Relaxed structures from a DFT study of the ligand transfer O* + SF4 → O-SF3* + F*, which hands F to a top Cu atom (originally bonded to 1 O) on bare Cu2O(111)

They can include metastable forms and reference structures, such as a clean host or a free molecule. Learned potentials proposed many of the starting structures, and made any amorphous part.

A slab (Cu64F4O32S), relaxed in r2SCAN+rVV10 with the first 48 atoms held:
101
Lattice="11.9648 0 0 -5.9824 10.3618 0 0 0 25" pbc="T T F"
O 3.5 1.739 6
O 9.482 1.739 6
O 0.509 6.92 6
O 6.491 6.92 6
Cu -1.04 2.603 6.627
Cu 4.942 2.603 6.627
Cu -4.031 7.784 6.627
Cu 1.951 7.784 6.627
Cu 3.378 0.077 6.687
Cu 9.361 0.077 6.687
Cu 2.124 2.662 6.716
Cu 8.107 2.662 6.716
Cu 0.387 5.258 6.687
Cu 6.369 5.258 6.687
Cu -0.867 7.843 6.716
Cu 5.116 7.843 6.716
O 0.505 3.472 7.111
O 6.487 3.472 7.111
O -2.486 8.653 7.111
O 3.496 8.653 7.111
Cu -2.011 4.684 7.224
Cu 3.971 4.684 7.224
Cu -5.002 9.865 7.224
Cu 0.98 9.865 7.224
O -0.15 0.395 8.472
O 5.833 0.395 8.472
O -3.141 5.576 8.472
O 2.841 5.576 8.472
Cu 0.05 3.676 8.914
Cu 6.032 3.676 8.914
Cu -2.941 8.857 8.914
Cu 3.041 8.857 8.914
Cu 1.334 1.229 9.211
Cu 4.325 1.218 9.158
Cu 7.316 1.229 9.211
Cu 10.307 1.218 9.158
Cu -1.658 6.41 9.211
Cu 1.334 6.399 9.158
Cu 4.325 6.41 9.211
Cu 7.316 6.399 9.158
Cu 2.772 3.872 9.252
Cu 8.754 3.872 9.252
Cu -0.219 9.053 9.252
Cu 5.763 9.053 9.252
O 2.842 2.11 9.836
O 8.824 2.11 9.836
O -0.149 7.291 9.836
O 5.833 7.291 9.836
O -0.223 3.768 10.749
O 5.639 3.976 10.705
O -3.22 8.993 10.747
O 2.648 9.043 10.723
Cu 4.244 9.849 11.244
Cu 7.249 4.701 11.284
Cu -1.73 9.968 11.302
Cu -0.193 2.042 11.408
Cu 5.646 2.279 11.441
Cu -1.707 4.626 11.439
Cu -3.177 7.248 11.37
Cu 1.198 9.988 11.384
Cu 1.225 4.678 11.478
Cu 4.158 4.805 11.455
Cu 2.624 7.35 11.474
Cu -4.716 9.82 11.457
Cu 2.81 2.005 11.663
Cu 8.55 2.22 11.663
Cu -0.319 7.196 11.662
Cu 5.534 7.44 11.657
O 5.712 0.541 12.039
O 8.763 5.514 12.03
O 11.716 0.317 12.059
O 2.661 5.638 12.176
Cu 10.448 0.583 13.434
Cu 7.563 5.96 13.426
O 2.775 1.889 13.498
O 8.22 2.437 13.485
O -0.509 7.077 13.495
O 5.157 7.733 13.463
Cu 1.148 2.769 13.621
Cu -0.815 10.021 13.626
Cu -0.391 5.237 13.652
Cu 4.085 3.145 13.83
Cu 2.718 0.087 13.877
Cu 9.938 2.959 13.873
Cu 6.767 3.516 13.868
Cu -2.062 7.968 13.936
Cu 0.85 8.241 13.939
Cu 6.878 8.254 13.888
Cu 3.608 8.626 13.916
Cu 8.147 0.661 13.99
Cu 2.255 5.353 13.952
Cu 5.235 5.961 13.965
O -0.367 3.529 14.417
O 5.289 4.278 14.56
O -3.52 8.803 14.575
O 2.105 9.341 14.617
F 1.743 5.179 15.7
S 0.316 3.654 16.329
F -0.628 4.902 16.452
F -0.825 2.627 16.753
F 0.783 3.852 17.855

A slab (Cu64F4O32S), relaxed in r2SCAN+rVV10 with the first 48 atoms held:
101
Lattice="11.9648 0 0 -5.9824 10.3618 0 0 0 25" pbc="T T F"
O 3.5 1.739 6
O 9.482 1.739 6
O 0.509 6.92 6
O 6.491 6.92 6
Cu -1.04 2.603 6.627
Cu 4.942 2.603 6.627
Cu -4.031 7.784 6.627
Cu 1.951 7.784 6.627
Cu 3.378 0.077 6.687
Cu 9.361 0.077 6.687
Cu 2.124 2.662 6.716
Cu 8.107 2.662 6.716
Cu 0.387 5.258 6.687
Cu 6.369 5.258 6.687
Cu -0.867 7.843 6.716
Cu 5.116 7.843 6.716
O 0.505 3.472 7.111
O 6.487 3.472 7.111
O -2.486 8.653 7.111
O 3.496 8.653 7.111
Cu -2.011 4.684 7.224
Cu 3.971 4.684 7.224
Cu -5.002 9.865 7.224
Cu 0.98 9.865 7.224
O -0.15 0.395 8.472
O 5.833 0.395 8.472
O -3.141 5.576 8.472
O 2.841 5.576 8.472
Cu 0.05 3.676 8.914
Cu 6.032 3.676 8.914
Cu -2.941 8.857 8.914
Cu 3.041 8.857 8.914
Cu 1.334 1.229 9.211
Cu 4.325 1.218 9.158
Cu 7.316 1.229 9.211
Cu 10.307 1.218 9.158
Cu -1.658 6.41 9.211
Cu 1.334 6.399 9.158
Cu 4.325 6.41 9.211
Cu 7.316 6.399 9.158
Cu 2.772 3.872 9.252
Cu 8.754 3.872 9.252
Cu -0.219 9.053 9.252
Cu 5.763 9.053 9.252
O 2.842 2.11 9.836
O 8.824 2.11 9.836
O -0.149 7.291 9.836
O 5.833 7.291 9.836
O -0.213 3.73 10.745
O 5.635 4.007 10.71
O 2.631 9.076 10.72
O -3.166 8.966 10.755
Cu 7.232 4.719 11.326
Cu 4.233 9.846 11.27
Cu -1.711 9.982 11.315
Cu -0.152 1.995 11.391
Cu -1.683 4.597 11.449
Cu 4.139 4.821 11.444
Cu -3.133 7.221 11.374
Cu -4.666 9.794 11.443
Cu 1.191 10.034 11.393
Cu 5.625 2.322 11.466
Cu 1.215 4.672 11.458
Cu 2.628 7.38 11.458
Cu 2.742 1.965 11.661
Cu 8.567 2.229 11.664
Cu -0.265 7.129 11.665
Cu 5.59 7.478 11.651
O 11.749 0.256 12.025
O 8.781 5.486 12.026
O 5.704 0.588 12.06
O 2.635 5.658 12.138
Cu 10.561 0.657 13.444
O 2.749 1.826 13.499
O 8.233 2.454 13.488
Cu 7.72 5.978 13.497
O -0.356 6.975 13.508
O 5.306 7.78 13.464
Cu 4.101 3.088 13.631
Cu -0.697 9.927 13.597
Cu 1.132 2.679 13.781
Cu -0.284 5.159 13.806
Cu 2.812 0.025 13.883
Cu 9.97 2.957 13.857
Cu 6.798 3.536 13.88
Cu 5.329 5.994 13.899
Cu 0.978 8.179 13.923
Cu 7.031 8.242 13.917
Cu 3.726 8.647 13.881
Cu 8.211 0.661 13.954
Cu 2.595 5.507 13.967
Cu -1.904 7.87 13.963
O -0.366 3.46 14.403
O 5.24 4.27 14.53
O -3.348 8.734 14.599
O 2.201 9.331 14.567
F 2.81 5.366 15.785
S 4.396 4.13 16.435
F 5.091 5.512 16.683
F 5.679 3.311 16.92
F 3.771 4.154 17.906

A slab (Cu64F4O32S), relaxed in r2SCAN+rVV10 with the first 48 atoms held:
101
Lattice="11.9648 0 0 -5.9824 10.3618 0 0 0 25" pbc="T T F"
O 3.5 1.739 6
O 9.482 1.739 6
O 0.509 6.92 6
O 6.491 6.92 6
Cu -1.04 2.603 6.627
Cu 4.942 2.603 6.627
Cu -4.031 7.784 6.627
Cu 1.951 7.784 6.627
Cu 3.378 0.077 6.687
Cu 9.361 0.077 6.687
Cu 2.124 2.662 6.716
Cu 8.107 2.662 6.716
Cu 0.387 5.258 6.687
Cu 6.369 5.258 6.687
Cu -0.867 7.843 6.716
Cu 5.116 7.843 6.716
O 0.505 3.472 7.111
O 6.487 3.472 7.111
O -2.486 8.653 7.111
O 3.496 8.653 7.111
Cu -2.011 4.684 7.224
Cu 3.971 4.684 7.224
Cu -5.002 9.865 7.224
Cu 0.98 9.865 7.224
O -0.15 0.395 8.472
O 5.833 0.395 8.472
O -3.141 5.576 8.472
O 2.841 5.576 8.472
Cu 0.05 3.676 8.914
Cu 6.032 3.676 8.914
Cu -2.941 8.857 8.914
Cu 3.041 8.857 8.914
Cu 1.334 1.229 9.211
Cu 4.325 1.218 9.158
Cu 7.316 1.229 9.211
Cu 10.307 1.218 9.158
Cu -1.658 6.41 9.211
Cu 1.334 6.399 9.158
Cu 4.325 6.41 9.211
Cu 7.316 6.399 9.158
Cu 2.772 3.872 9.252
Cu 8.754 3.872 9.252
Cu -0.219 9.053 9.252
Cu 5.763 9.053 9.252
O 2.842 2.11 9.836
O 8.824 2.11 9.836
O -0.149 7.291 9.836
O 5.833 7.291 9.836
O -0.214 3.772 10.745
O 5.598 3.989 10.698
O 2.626 9.044 10.725
O -3.158 8.997 10.754
Cu 7.209 4.715 11.278
Cu 4.207 9.839 11.291
Cu -1.687 10.003 11.292
Cu -0.152 2.024 11.357
Cu -1.698 4.636 11.434
Cu -3.165 7.249 11.366
Cu -4.67 9.808 11.431
Cu 1.193 9.992 11.412
Cu 5.627 2.304 11.465
Cu 1.204 4.687 11.517
Cu 4.118 4.811 11.476
Cu 2.601 7.352 11.484
Cu 2.744 2.04 11.669
Cu 8.551 2.271 11.656
Cu -0.354 7.135 11.652
Cu 5.631 7.447 11.661
O 11.732 0.272 11.976
O 8.746 5.507 11.994
O 5.738 0.571 12.086
O 2.627 5.648 12.221
Cu 10.651 0.807 13.424
Cu 7.624 5.984 13.436
O 2.667 1.934 13.509
O 8.216 2.51 13.474
O -0.527 7.064 13.488
O 5.304 7.778 13.461
Cu -0.898 10.068 13.629
Cu 0.856 8.279 13.718
Cu 3.729 8.731 13.696
Cu 1.026 2.73 13.803
Cu 4.032 3.148 13.796
Cu -0.409 5.251 13.789
Cu 9.927 3.031 13.896
Cu 6.739 3.559 13.854
Cu 5.279 5.995 13.945
Cu 7.001 8.295 13.935
Cu 2.685 0.154 13.963
Cu 8.264 0.737 13.958
Cu 2.545 6.162 13.987
Cu -2.033 7.986 13.997
O -0.427 3.57 14.449
O 5.231 4.296 14.508
O 2.162 9.352 14.52
O -3.436 8.868 14.687
F 2.493 6.692 15.74
S 2.012 8.676 16.447
F 3.573 8.802 16.475
F 1.79 10.182 16.916
F 2.019 8.138 17.959

A slab (Cu64F4O32S), relaxed in r2SCAN+rVV10 with the first 48 atoms held:
101
Lattice="11.9648 0 0 -5.9824 10.3618 0 0 0 25" pbc="T T F"
O 3.5 1.739 6
O 9.482 1.739 6
O 0.509 6.92 6
O 6.491 6.92 6
Cu -1.04 2.603 6.627
Cu 4.942 2.603 6.627
Cu -4.031 7.784 6.627
Cu 1.951 7.784 6.627
Cu 3.378 0.077 6.687
Cu 9.361 0.077 6.687
Cu 2.124 2.662 6.716
Cu 8.107 2.662 6.716
Cu 0.387 5.258 6.687
Cu 6.369 5.258 6.687
Cu -0.867 7.843 6.716
Cu 5.116 7.843 6.716
O 0.505 3.472 7.111
O 6.487 3.472 7.111
O -2.486 8.653 7.111
O 3.496 8.653 7.111
Cu -2.011 4.684 7.224
Cu 3.971 4.684 7.224
Cu -5.002 9.865 7.224
Cu 0.98 9.865 7.224
O -0.15 0.395 8.472
O 5.833 0.395 8.472
O -3.141 5.576 8.472
O 2.841 5.576 8.472
Cu 0.05 3.676 8.914
Cu 6.032 3.676 8.914
Cu -2.941 8.857 8.914
Cu 3.041 8.857 8.914
Cu 1.334 1.229 9.211
Cu 4.325 1.218 9.158
Cu 7.316 1.229 9.211
Cu 10.307 1.218 9.158
Cu -1.658 6.41 9.211
Cu 1.334 6.399 9.158
Cu 4.325 6.41 9.211
Cu 7.316 6.399 9.158
Cu 2.772 3.872 9.252
Cu 8.754 3.872 9.252
Cu -0.219 9.053 9.252
Cu 5.763 9.053 9.252
O 2.842 2.11 9.836
O 8.824 2.11 9.836
O -0.149 7.291 9.836
O 5.833 7.291 9.836
O -0.218 3.778 10.745
O 5.59 3.983 10.697
O 2.624 9.044 10.723
O -3.156 9.002 10.755
Cu 7.201 4.711 11.274
Cu 4.203 9.842 11.29
Cu -1.681 10.002 11.293
Cu -0.155 2.029 11.355
Cu -1.704 4.644 11.433
Cu -3.17 7.253 11.366
Cu -4.67 9.814 11.427
Cu 1.192 9.99 11.416
Cu 5.627 2.297 11.463
Cu 1.198 4.695 11.516
Cu 4.114 4.811 11.476
Cu 2.599 7.351 11.479
Cu 2.733 2.033 11.668
Cu 8.555 2.275 11.657
Cu -0.363 7.146 11.651
Cu 5.628 7.443 11.662
O 11.729 0.275 11.97
O 8.736 5.51 11.991
O 5.741 0.569 12.095
O 2.624 5.65 12.222
Cu 10.652 0.821 13.419
Cu 7.598 5.992 13.42
O 2.645 1.931 13.507
O 8.217 2.521 13.473
O -0.551 7.085 13.486
O 5.281 7.777 13.458
Cu -0.93 10.091 13.64
Cu 0.836 8.294 13.721
Cu 3.712 8.742 13.692
Cu 1.008 2.734 13.807
Cu 4.016 3.139 13.795
Cu 6.732 3.561 13.845
Cu -0.417 5.273 13.791
Cu 9.927 3.043 13.899
Cu 5.259 5.992 13.938
Cu 6.974 8.296 13.942
Cu 2.657 0.156 13.976
Cu 8.26 0.747 13.952
Cu 2.524 6.169 13.985
Cu -2.061 8.003 13.998
O -0.432 3.594 14.455
O 5.218 4.29 14.497
O 2.147 9.365 14.518
O -3.467 8.871 14.699
F 2.467 6.704 15.737
S 2.002 8.681 16.448
F 3.564 8.803 16.468
F 1.789 10.186 16.928
F 2.016 8.134 17.956

A slab (Cu64F4O32S), relaxed in r2SCAN+rVV10 with the first 48 atoms held:
101
Lattice="11.9648 0 0 -5.9824 10.3618 0 0 0 25" pbc="T T F"
O 3.5 1.739 6
O 9.482 1.739 6
O 0.509 6.92 6
O 6.491 6.92 6
Cu -1.04 2.603 6.627
Cu 4.942 2.603 6.627
Cu -4.031 7.784 6.627
Cu 1.951 7.784 6.627
Cu 3.378 0.077 6.687
Cu 9.361 0.077 6.687
Cu 2.124 2.662 6.716
Cu 8.107 2.662 6.716
Cu 0.387 5.258 6.687
Cu 6.369 5.258 6.687
Cu -0.867 7.843 6.716
Cu 5.116 7.843 6.716
O 0.505 3.472 7.111
O 6.487 3.472 7.111
O -2.486 8.653 7.111
O 3.496 8.653 7.111
Cu -2.011 4.684 7.224
Cu 3.971 4.684 7.224
Cu -5.002 9.865 7.224
Cu 0.98 9.865 7.224
O -0.15 0.395 8.472
O 5.833 0.395 8.472
O -3.141 5.576 8.472
O 2.841 5.576 8.472
Cu 0.05 3.676 8.914
Cu 6.032 3.676 8.914
Cu -2.941 8.857 8.914
Cu 3.041 8.857 8.914
Cu 1.334 1.229 9.211
Cu 4.325 1.218 9.158
Cu 7.316 1.229 9.211
Cu 10.307 1.218 9.158
Cu -1.658 6.41 9.211
Cu 1.334 6.399 9.158
Cu 4.325 6.41 9.211
Cu 7.316 6.399 9.158
Cu 2.772 3.872 9.252
Cu 8.754 3.872 9.252
Cu -0.219 9.053 9.252
Cu 5.763 9.053 9.252
O 2.842 2.11 9.836
O 8.824 2.11 9.836
O -0.149 7.291 9.836
O 5.833 7.291 9.836
O 5.516 4.069 10.665
O 2.648 8.859 10.742
O -0.098 3.86 10.75
O -3.215 8.986 10.752
Cu 7.193 4.681 11.206
Cu 4.193 9.794 11.199
Cu 1.24 9.919 11.344
Cu -1.731 9.976 11.292
Cu -0.133 2.129 11.418
Cu 5.613 2.352 11.363
Cu -1.637 4.703 11.37
Cu 1.441 4.865 11.387
Cu 3.926 4.892 11.447
Cu 2.696 7.018 11.39
Cu -3.175 7.23 11.356
Cu -4.738 9.83 11.412
Cu 8.457 2.19 11.633
Cu 2.783 2.066 11.661
Cu -0.114 7.104 11.672
Cu 5.517 7.5 11.654
O 11.665 0.354 11.914
O 5.751 0.581 11.879
O 8.747 5.473 11.953
Cu 10.406 0.616 13.325
Cu 2.586 5.599 13.32
Cu 7.447 5.987 13.253
O 8.109 2.447 13.436
O 5.264 7.995 13.434
O 2.825 1.909 13.48
O -0.274 7.042 13.512
Cu -0.549 10.07 13.528
Cu 1.134 2.668 13.712
Cu 9.856 2.953 13.68
Cu 4.091 3.264 13.707
Cu -0.269 5.214 13.66
Cu 2.9 0.11 13.778
Cu 6.721 3.589 13.769
Cu 7.029 8.355 13.78
Cu 5.22 6.184 13.938
Cu -1.815 7.977 13.859
Cu 8.1 0.707 14.031
O -0.458 3.465 14.049
Cu 0.959 8.285 14.061
Cu 3.687 8.775 14.079
O 5.287 4.438 14.396
O -3.312 8.798 14.402
F 2.093 4.241 14.678
O 3.305 6.739 14.808
O 2.133 9.449 14.764
F 1.444 6.665 16.147
S 2.982 6.236 16.345
F 3.578 7.604 16.898
F 2.508 5.938 17.97

A slab (Cu64F4O32S), relaxed in r2SCAN+rVV10 with the first 48 atoms held:
101
Lattice="11.9648 0 0 -5.9824 10.3618 0 0 0 25" pbc="T T F"
O 3.5 1.739 6
O 9.482 1.739 6
O 0.509 6.92 6
O 6.491 6.92 6
Cu -1.04 2.603 6.627
Cu 4.942 2.603 6.627
Cu -4.031 7.784 6.627
Cu 1.951 7.784 6.627
Cu 3.378 0.077 6.687
Cu 9.361 0.077 6.687
Cu 2.124 2.662 6.716
Cu 8.107 2.662 6.716
Cu 0.387 5.258 6.687
Cu 6.369 5.258 6.687
Cu -0.867 7.843 6.716
Cu 5.116 7.843 6.716
O 0.505 3.472 7.111
O 6.487 3.472 7.111
O -2.486 8.653 7.111
O 3.496 8.653 7.111
Cu -2.011 4.684 7.224
Cu 3.971 4.684 7.224
Cu -5.002 9.865 7.224
Cu 0.98 9.865 7.224
O -0.15 0.395 8.472
O 5.833 0.395 8.472
O -3.141 5.576 8.472
O 2.841 5.576 8.472
Cu 0.05 3.676 8.914
Cu 6.032 3.676 8.914
Cu -2.941 8.857 8.914
Cu 3.041 8.857 8.914
Cu 1.334 1.229 9.211
Cu 4.325 1.218 9.158
Cu 7.316 1.229 9.211
Cu 10.307 1.218 9.158
Cu -1.658 6.41 9.211
Cu 1.334 6.399 9.158
Cu 4.325 6.41 9.211
Cu 7.316 6.399 9.158
Cu 2.772 3.872 9.252
Cu 8.754 3.872 9.252
Cu -0.219 9.053 9.252
Cu 5.763 9.053 9.252
O 2.842 2.11 9.836
O 8.824 2.11 9.836
O -0.149 7.291 9.836
O 5.833 7.291 9.836
O 5.503 4.062 10.665
O 2.673 8.867 10.748
O -0.115 3.877 10.752
O -3.222 9.002 10.751
Cu 7.179 4.686 11.199
Cu 4.219 9.807 11.211
Cu -3.18 7.244 11.35
Cu 1.255 9.915 11.347
Cu -1.726 9.982 11.283
Cu -0.113 2.153 11.424
Cu 5.612 2.343 11.358
Cu -1.664 4.703 11.384
Cu 1.428 4.872 11.386
Cu 3.911 4.89 11.447
Cu 2.681 7.02 11.374
Cu -4.736 9.852 11.43
Cu 8.46 2.219 11.635
Cu 2.797 2.063 11.658
Cu -0.133 7.138 11.673
Cu 5.533 7.524 11.655
O 11.677 0.396 11.945
O 5.764 0.574 11.878
O 8.723 5.491 11.952
Cu 7.409 6.021 13.23
Cu 10.372 0.648 13.317
Cu 2.567 5.621 13.317
O 8.106 2.498 13.435
O 5.229 8.023 13.429
O 2.803 1.935 13.478
O -0.305 7.095 13.512
Cu -0.603 10.109 13.54
Cu 1.132 2.757 13.69
Cu 9.857 3.003 13.67
Cu 4.071 3.3 13.713
Cu -0.289 5.267 13.659
Cu 2.856 0.131 13.779
Cu 6.704 3.622 13.769
Cu 6.994 8.388 13.784
Cu 5.184 6.212 13.929
Cu -1.853 8.015 13.862
Cu 8.083 0.759 14.033
O -0.463 3.522 14.085
Cu 0.931 8.337 14.057
Cu 3.657 8.814 14.075
O 5.273 4.472 14.401
O -3.351 8.824 14.421
F 2.097 4.224 14.685
O 3.263 6.773 14.8
O 2.108 9.498 14.76
F 1.421 6.701 16.162
S 2.966 6.299 16.353
F 3.558 7.685 16.867
F 2.518 6.038 17.99

A slab (Cu64F4O32S), relaxed in r2SCAN+rVV10 with the first 48 atoms held:
101
Lattice="11.9648 0 0 -5.9824 10.3618 0 0 0 25" pbc="T T F"
O 3.5 1.739 6
O 9.482 1.739 6
O 0.509 6.92 6
O 6.491 6.92 6
Cu -1.04 2.603 6.627
Cu 4.942 2.603 6.627
Cu -4.031 7.784 6.627
Cu 1.951 7.784 6.627
Cu 3.378 0.077 6.687
Cu 9.361 0.077 6.687
Cu 2.124 2.662 6.716
Cu 8.107 2.662 6.716
Cu 0.387 5.258 6.687
Cu 6.369 5.258 6.687
Cu -0.867 7.843 6.716
Cu 5.116 7.843 6.716
O 0.505 3.472 7.111
O 6.487 3.472 7.111
O -2.486 8.653 7.111
O 3.496 8.653 7.111
Cu -2.011 4.684 7.224
Cu 3.971 4.684 7.224
Cu -5.002 9.865 7.224
Cu 0.98 9.865 7.224
O -0.15 0.395 8.472
O 5.833 0.395 8.472
O -3.141 5.576 8.472
O 2.841 5.576 8.472
Cu 0.05 3.676 8.914
Cu 6.032 3.676 8.914
Cu -2.941 8.857 8.914
Cu 3.041 8.857 8.914
Cu 1.334 1.229 9.211
Cu 4.325 1.218 9.158
Cu 7.316 1.229 9.211
Cu 10.307 1.218 9.158
Cu -1.658 6.41 9.211
Cu 1.334 6.399 9.158
Cu 4.325 6.41 9.211
Cu 7.316 6.399 9.158
Cu 2.772 3.872 9.252
Cu 8.754 3.872 9.252
Cu -0.219 9.053 9.252
Cu 5.763 9.053 9.252
O 2.842 2.11 9.836
O 8.824 2.11 9.836
O -0.149 7.291 9.836
O 5.833 7.291 9.836
O 5.505 4.058 10.665
O 2.643 8.86 10.739
O -0.1 3.86 10.751
O -3.202 8.97 10.755
Cu 7.186 4.666 11.198
Cu 4.196 9.781 11.196
Cu 1.236 9.918 11.347
Cu -1.73 9.971 11.301
Cu -0.112 2.123 11.4
Cu 5.611 2.342 11.366
Cu -1.649 4.686 11.368
Cu 1.441 4.87 11.374
Cu 3.923 4.902 11.449
Cu 2.692 7.027 11.405
Cu -3.181 7.214 11.366
Cu -4.721 9.821 11.404
Cu 8.447 2.157 11.632
Cu 2.794 2.058 11.663
Cu -0.125 7.076 11.668
Cu 5.544 7.458 11.665
O 11.678 0.345 11.88
O 5.747 0.574 11.895
O 8.737 5.456 11.957
Cu 10.45 0.591 13.32
Cu 2.562 5.603 13.32
Cu 7.425 5.944 13.254
O 8.095 2.384 13.436
O 5.317 7.973 13.445
O 2.834 1.899 13.484
O -0.287 6.966 13.51
Cu -0.526 10.013 13.525
Cu 1.124 2.61 13.718
Cu 9.836 2.891 13.692
Cu 4.084 3.265 13.73
Cu -0.283 5.139 13.659
Cu 2.932 0.099 13.787
Cu 6.723 3.543 13.757
Cu 7.082 8.331 13.783
Cu -1.801 7.937 13.869
Cu 8.108 0.63 13.996
Cu 5.236 6.176 14.002
Cu 0.98 8.198 13.997
Cu 3.723 8.748 14.025
O -0.476 3.391 14.059
O 5.314 4.414 14.396
O -3.272 8.791 14.422
F 2.034 4.238 14.631
O 2.146 9.359 14.71
O 3.372 6.646 14.816
S 2.711 6.493 16.323
F 3.668 5.284 16.654
F 3.639 7.683 16.831
F 2.199 6.369 17.959

A slab (Cu64F4O32S, net moment 2 μB), relaxed in r2SCAN+rVV10 with the first 48 atoms held:
101
Lattice="11.9648 0 0 -5.9824 10.3618 0 0 0 25" pbc="T T F"
O 3.5 1.739 6
O 9.482 1.739 6
O 0.509 6.92 6
O 6.491 6.92 6
Cu -1.04 2.603 6.627
Cu 4.942 2.603 6.627
Cu -4.031 7.784 6.627
Cu 1.951 7.784 6.627
Cu 3.378 0.077 6.687
Cu 9.361 0.077 6.687
Cu 2.124 2.662 6.716
Cu 8.107 2.662 6.716
Cu 0.387 5.258 6.687
Cu 6.369 5.258 6.687
Cu -0.867 7.843 6.716
Cu 5.116 7.843 6.716
O 0.505 3.472 7.111
O 6.487 3.472 7.111
O -2.486 8.653 7.111
O 3.496 8.653 7.111
Cu -2.011 4.684 7.224
Cu 3.971 4.684 7.224
Cu -5.002 9.865 7.224
Cu 0.98 9.865 7.224
O -0.15 0.395 8.472
O 5.833 0.395 8.472
O -3.141 5.576 8.472
O 2.841 5.576 8.472
Cu 0.05 3.676 8.914
Cu 6.032 3.676 8.914
Cu -2.941 8.857 8.914
Cu 3.041 8.857 8.914
Cu 1.334 1.229 9.211
Cu 4.325 1.218 9.158
Cu 7.316 1.229 9.211
Cu 10.307 1.218 9.158
Cu -1.658 6.41 9.211
Cu 1.334 6.399 9.158
Cu 4.325 6.41 9.211
Cu 7.316 6.399 9.158
Cu 2.772 3.872 9.252
Cu 8.754 3.872 9.252
Cu -0.219 9.053 9.252
Cu 5.763 9.053 9.252
O 2.842 2.11 9.836
O 8.824 2.11 9.836
O -0.149 7.291 9.836
O 5.833 7.291 9.836
O -0.134 3.888 10.748
O 5.492 4.061 10.666
O 2.683 8.862 10.748
O -3.199 9 10.754
Cu 7.169 4.688 11.19
Cu 4.23 9.799 11.213
Cu 1.264 9.911 11.348
Cu -1.71 9.984 11.295
Cu -0.1 2.158 11.402
Cu 5.621 2.341 11.35
Cu -1.689 4.698 11.389
Cu 1.418 4.864 11.385
Cu 2.67 7.02 11.385
Cu -3.182 7.245 11.358
Cu -4.713 9.852 11.417
Cu 3.896 4.881 11.451
Cu 8.473 2.217 11.639
Cu 2.824 2.068 11.66
Cu -0.134 7.135 11.671
Cu 5.581 7.532 11.663
O 11.7 0.396 11.911
O 5.78 0.578 11.884
O 8.703 5.496 11.965
Cu 7.364 6.008 13.226
Cu 10.414 0.693 13.291
Cu 2.535 5.621 13.319
O 8.111 2.497 13.44
O 5.279 8.034 13.437
O 2.831 1.949 13.481
O -0.294 7.068 13.513
Cu -0.57 10.102 13.545
Cu 1.142 2.747 13.675
Cu 9.86 3.008 13.677
Cu -0.279 5.242 13.653
Cu 2.895 0.143 13.78
Cu 4.053 3.354 13.766
Cu 6.702 3.617 13.751
Cu 7.045 8.397 13.774
Cu -1.824 8.014 13.867
Cu 8.104 0.743 14.003
Cu 5.178 6.246 13.998
Cu 0.967 8.307 13.999
Cu 3.7 8.85 14.005
O -0.453 3.501 14.094
O 5.311 4.492 14.415
O -3.311 8.836 14.429
F 2.114 4.212 14.69
O 2.136 9.467 14.71
O 3.339 6.694 14.804
S 2.7 6.542 16.319
F 3.694 5.368 16.662
F 3.598 7.762 16.808
F 2.194 6.426 17.954
